Relaxed point defects in N7Y4Hf4 (P-3m1)

Each is one defect in a periodic cell, named by the atoms that it adds and removes. Nearby atoms may have rearranged, and its site needn't be the most stable one. Unless it was free, the lattice is the bulk crystal's, which may come from another functional.

O in place of one N atom (Hf28N48OY28), relaxed in r2SCAN:
105
Lattice="6.6339 5.7452 0 -8.2924 2.8726 0 -14.9264 8.6178 21.7861" pbc="T T T"
O 0 0 0
N -4.995 2.873 0
N -1.649 2.855 0
N 1.648 2.856 0.001
N 3.337 5.745 0
N -3.307 5.762 -0.001
N -0.01 5.762 0
Y -3.316 1.914 1.406
Y 0 1.935 1.43
Y -4.976 4.786 1.406
Y -1.659 4.787 1.406
Y 1.659 4.786 1.404
Y -3.335 7.648 1.43
Y 0.019 7.648 1.43
N -6.638 3.826 2.943
N 0 3.82 2.941
N -4.969 6.706 2.942
N -1.659 6.706 2.944
N 1.651 6.705 2.942
N -3.313 9.572 2.943
N -3.317 3.829 2.953
Hf -4.975 2.873 4.176
Hf -1.661 2.871 4.177
Hf -6.629 5.745 4.174
Hf -3.315 5.742 4.176
Hf -0.001 5.74 4.174
Hf -4.979 8.619 4.174
Hf -1.658 8.616 4.179
N -8.292 4.785 5.386
N -4.976 4.785 5.386
N -1.658 4.784 5.386
N -6.634 7.657 5.385
N -3.317 7.658 5.386
N 0 7.657 5.386
N -4.976 10.53 5.386
Y -6.634 3.827 6.925
Y -11.61 6.699 6.924
Y -8.292 6.699 6.923
Y -4.975 6.7 6.923
Y -1.659 6.699 6.926
Y -6.635 9.572 6.923
Y -3.317 9.572 6.926
N -9.949 5.743 8.394
N -6.632 5.743 8.394
N -3.316 5.743 8.394
N -8.291 8.615 8.394
N -4.974 8.616 8.394
N -1.657 8.615 8.393
N -6.633 11.488 8.394
Hf -8.295 4.783 9.593
Hf -13.271 7.655 9.592
Hf -9.954 7.655 9.592
Hf -6.636 7.655 9.592
Hf -3.319 7.655 9.593
Hf -8.294 10.528 9.593
Hf -4.978 10.527 9.593
Hf -11.607 6.708 12.193
Hf -8.29 6.708 12.193
Hf -13.265 9.581 12.193
Hf -9.949 9.581 12.194
Hf -6.631 9.58 12.194
Hf -3.314 9.58 12.194
Hf -8.29 12.453 12.193
N -9.952 5.748 13.392
N -14.928 8.62 13.393
N -11.61 8.62 13.392
N -8.294 8.621 13.392
N -13.269 11.493 13.392
N -9.953 11.493 13.393
N -6.635 11.492 13.392
Y -13.268 7.663 14.86
Y -9.95 7.664 14.863
Y -14.926 10.536 14.861
Y -11.609 10.535 14.863
Y -8.293 10.536 14.863
Y -4.975 10.536 14.862
Y -9.95 13.409 14.861
N -11.609 6.706 16.4
N -16.585 9.579 16.4
N -13.268 9.577 16.4
N -9.951 9.578 16.401
N -14.927 12.451 16.401
N -11.609 12.45 16.4
N -8.293 12.451 16.4
Hf -14.927 8.619 17.608
Hf -11.606 8.616 17.612
Hf -16.584 11.496 17.612
Hf -13.27 11.494 17.61
Hf -9.956 11.49 17.612
Hf -14.924 14.365 17.61
Hf -11.61 14.362 17.61
N -13.272 7.663 18.843
N -18.236 10.53 18.844
N -14.926 10.529 18.842
N -11.616 10.53 18.844
N -16.585 13.416 18.845
N -13.268 13.407 18.833
N -9.947 13.41 18.843
Y -16.604 9.588 20.356
Y -13.249 9.588 20.356
Y -18.243 12.449 20.382
Y -14.926 12.449 20.38
Y -11.609 12.45 20.38
Y -16.585 15.3 20.356
Y -13.269 15.322 20.38
